Relaxed structures: FrCdCl3

In FrCdCl3, every Fr atom was replaced by Rb or Cs. Each began in the structure of FrCdCl3, and the atoms and the lattice relaxed within its symmetry.

FrCdCl3 (P63/mmc), relaxed in PBEsol (our DFT code):
{"group": "P6_3/mmc", "cell": {"a": 7.365, "c": 6.456}, "sites": [["Cd", "2a", 0, 0, 0], ["Cl", "6h", 0.1622, 0.3243, 0.25], ["Fr", "2d", "1/3", "2/3", 0.75]]}

FrCdCl3 (P63/mmc), relaxed in r2SCAN+SOC (our DFT code):
{"group": "P6_3/mmc", "cell": {"a": 7.483, "c": 6.507}, "sites": [["Cd", "2a", 0, 0, 0], ["Cl", "6h", 0.1608, 0.3216, 0.25], ["Fr", "2d", "1/3", "2/3", 0.75]]}

FrCdCl3 (P63/mmc), relaxed in r2SCAN-L (VASP):
{"group": "P6_3/mmc", "cell": {"a": 7.398, "c": 6.482}, "sites": [["Cd", "2a", 0, 0, 0], ["Cl", "6h", 0.1636, 0.3272, 0.25], ["Fr", "2d", "1/3", "2/3", 0.75]]}

RbCdCl3 (P63/mmc), relaxed in PBEsol (our DFT code):
{"group": "P6_3/mmc", "cell": {"a": 7.13, "c": 6.436}, "sites": [["Cd", "2a", 0, 0, 0], ["Cl", "6h", 0.167, 0.334, 0.25], ["Rb", "2d", "1/3", "2/3", 0.75]]}

RbCdCl3 (P63/mmc), relaxed in r2SCAN+SOC (our DFT code):
{"group": "P6_3/mmc", "cell": {"a": 7.214, "c": 6.465}, "sites": [["Cd", "2a", 0, 0, 0], ["Cl", "6h", 0.1664, 0.3328, 0.25], ["Rb", "2d", "1/3", "2/3", 0.75]]}

RbCdCl3 (P63/mmc), relaxed in r2SCAN-L (VASP):
{"group": "P6_3/mmc", "cell": {"a": 7.137, "c": 6.436}, "sites": [["Cd", "2a", 0, 0, 0], ["Cl", "6h", 0.169, 0.338, 0.25], ["Rb", "2d", "1/3", "2/3", 0.75]]}

CsCdCl3 (P63/mmc), relaxed in r2SCAN (our DFT code):
{"group": "P6_3/mmc", "cell": {"a": 7.394, "c": 6.493}, "sites": [["Cd", "2a", 0, 0, 0], ["Cl", "6h", 0.1627, 0.3254, 0.25], ["Cs", "2d", "1/3", "2/3", 0.75]]}

CsCdCl3 (P63/mmc), relaxed in PBEsol (our DFT code):
{"group": "P6_3/mmc", "cell": {"a": 7.277, "c": 6.445}, "sites": [["Cd", "2a", 0, 0, 0], ["Cl", "6h", 0.164, 0.328, 0.25], ["Cs", "2d", "1/3", "2/3", 0.75]]}

CsCdCl3 (P63/mmc), relaxed in r2SCAN+SOC (our DFT code):
{"group": "P6_3/mmc", "cell": {"a": 7.391, "c": 6.491}, "sites": [["Cd", "2a", 0, 0, 0], ["Cl", "6h", 0.1628, 0.3255, 0.25], ["Cs", "2d", "1/3", "2/3", 0.75]]}

CsCdCl3 (P63/mmc), relaxed in r2SCAN-L (VASP):
{"group": "P6_3/mmc", "cell": {"a": 7.308, "c": 6.462}, "sites": [["Cd", "2a", 0, 0, 0], ["Cl", "6h", 0.1656, 0.3312, 0.25], ["Cs", "2d", "1/3", "2/3", 0.75]]}

CsCdCl3 (P63/mmc), held on the lattice of FrCdCl3, relaxed in r2SCAN (our DFT code):
{"group": "P6_3/mmc", "cell": {"a": 7.489, "c": 6.509}, "sites": [["Cd", "2a", 0, 0, 0], ["Cl", "6h", 0.1608, 0.3217, 0.25], ["Cs", "2d", "1/3", "2/3", 0.75]]}

CsCdCl3 (P63/mmc), held on the lattice of FrCdCl3, relaxed in PBEsol (our DFT code):
{"group": "P6_3/mmc", "cell": {"a": 7.365, "c": 6.456}, "sites": [["Cd", "2a", 0, 0, 0], ["Cl", "6h", 0.1623, 0.3245, 0.25], ["Cs", "2d", "1/3", "2/3", 0.75]]}

CsCdCl3 (P63/mmc), held on the lattice of FrCdCl3, relaxed in r2SCAN+SOC (our DFT code):
{"group": "P6_3/mmc", "cell": {"a": 7.483, "c": 6.507}, "sites": [["Cd", "2a", 0, 0, 0], ["Cl", "6h", 0.1609, 0.3219, 0.25], ["Cs", "2d", "1/3", "2/3", 0.75]]}

CsCdCl3 (P63/mmc), held on the lattice of FrCdCl3, relaxed in r2SCAN-L (VASP):
{"group": "P6_3/mmc", "cell": {"a": 7.396, "c": 6.48}, "sites": [["Cd", "2a", 0, 0, 0], ["Cl", "6h", 0.1638, 0.3277, 0.25], ["Cs", "2d", "1/3", "2/3", 0.75]]}
